Relaxed surfaces of Y2NiIr (P21/m)

Miller indices refer to the conventional cell with roughly a = 5.6 Å, b = 4.1 Å, c = 7.8 Å, beta = 110.3°. A slab's termination, or an adsorbate's site, needn't be the most stable one. Unless it was free, the lattice is the bulk crystal's, which may come from another functional.

A (100) slab (6 Ir, 6 Ni and 12 Y atoms), relaxed in r2SCAN:
24
Lattice="4.0473 0 0 0 7.8052 0 0 0 28.8908" pbc="T T F"
Y 1.012 2.857 7.694
Y 1.012 6.897 7.683
Ni 3.035 4.88 8.442
Ir 3.035 0.974 8.503
Ir 1.012 4.887 9.87
Ni 1.012 0.961 9.971
Y 3.035 2.956 10.693
Y 3.035 6.799 10.67
Y 1.012 1.001 12.946
Y 1.012 4.857 12.925
Ir 3.035 2.924 13.697
Ni 3.035 6.839 13.677
Ni 1.012 2.922 15.214
Ir 1.012 6.837 15.194
Y 3.035 0.955 15.944
Y 3.035 4.904 15.966
Y 1.012 2.962 18.221
Y 1.012 6.805 18.198
Ni 3.035 0.994 18.919
Ir 3.035 4.874 19.021
Ir 1.012 0.982 20.388
Ni 1.012 4.881 20.448
Y 3.035 2.864 21.208
Y 3.035 6.904 21.197

A (20-1) slab (8 Ir, 8 Ni and 16 Y atoms), relaxed in r2SCAN:
32
Lattice="4.0473 0 0 0 14.639 0 0 0 26.5806" pbc="T T F"
Y 1.012 7.996 7.785
Ni 3.035 6.115 8.001
Y 3.035 3.441 9.077
Y 1.012 11.428 9.071
Ir 3.035 9.416 9.177
Ir 1.012 5.348 9.262
Y 1.012 0.464 10.394
Ni 3.035 12.974 10.463
Y 3.035 6.822 10.605
Ni 1.012 8.884 10.591
Ir 3.035 2.033 11.656
Ir 1.012 12.521 11.828
Y 1.012 4.135 11.889
Y 3.035 10.422 11.925
Ni 1.012 1.491 13.093
Y 3.035 14.062 13.177
Y 1.012 7.779 13.404
Ni 3.035 5.711 13.488
Y 3.035 3.067 14.692
Y 1.012 11.42 14.656
Ir 3.035 9.32 14.752
Ir 1.012 5.169 14.924
Y 1.012 0.38 15.976
Ni 3.035 12.957 15.99
Ni 1.012 8.867 16.117
Y 3.035 6.738 16.187
Ir 3.035 1.855 17.318
Ir 1.012 12.425 17.404
Y 1.012 3.761 17.504
Y 3.035 10.413 17.509
Ni 1.012 1.087 18.579
Y 3.035 13.845 18.795

A (10-1) slab (6 Ir, 6 Ni and 12 Y atoms), relaxed in r2SCAN:
24
Lattice="4.0473 0 0 0 7.8782 0 0 0 29.4998" pbc="T T F"
Ni 3.035 5.941 7.989
Y 3.035 3.104 8.123
Y 1.012 7.792 8.414
Ir 1.012 4.834 8.937
Ir 3.035 0.921 10.106
Y 3.035 5.819 10.699
Y 1.012 2.821 10.981
Ni 1.012 7.793 11.339
Ni 3.035 3.824 12.932
Y 3.035 0.854 13.256
Y 1.012 5.781 13.662
Ir 1.012 2.803 14.021
Ir 3.035 6.704 15.478
Y 3.035 3.727 15.838
Y 1.012 0.775 16.244
Ni 1.012 5.683 16.567
Ni 3.035 1.714 18.161
Y 3.035 6.687 18.519
Y 1.012 3.689 18.801
Ir 1.012 0.709 19.393
Ir 3.035 4.674 20.563
Y 3.035 1.716 21.086
Y 1.012 6.404 21.377
Ni 1.012 3.567 21.511

A (101) slab (6 Ir, 6 Ni and 12 Y atoms), relaxed in r2SCAN:
24
Lattice="4.0473 0 0 0 11.0962 0 0 0 25.9559" pbc="T T F"
Y 1.012 0.507 8.028
Ni 3.035 2.405 8.028
Y 3.035 5.18 8.737
Ir 1.012 3.351 9.16
Ir 3.035 10.402 9.6
Y 1.012 8.332 9.744
Y 3.035 2.037 10.699
Ni 1.012 11.051 10.937
Ni 3.035 6.868 11.176
Y 1.012 4.795 11.679
Y 3.035 9.651 12.409
Ir 1.012 7.609 12.561
Ir 3.035 3.487 13.395
Y 1.012 1.445 13.547
Y 3.035 6.301 14.277
Ni 1.012 4.228 14.78
Ni 3.035 0.045 15.019
Y 1.012 9.059 15.257
Y 3.035 2.765 16.212
Ir 1.012 0.694 16.356
Ir 3.035 7.745 16.796
Y 1.012 5.916 17.219
Ni 1.012 8.691 17.928
Y 3.035 10.59 17.928
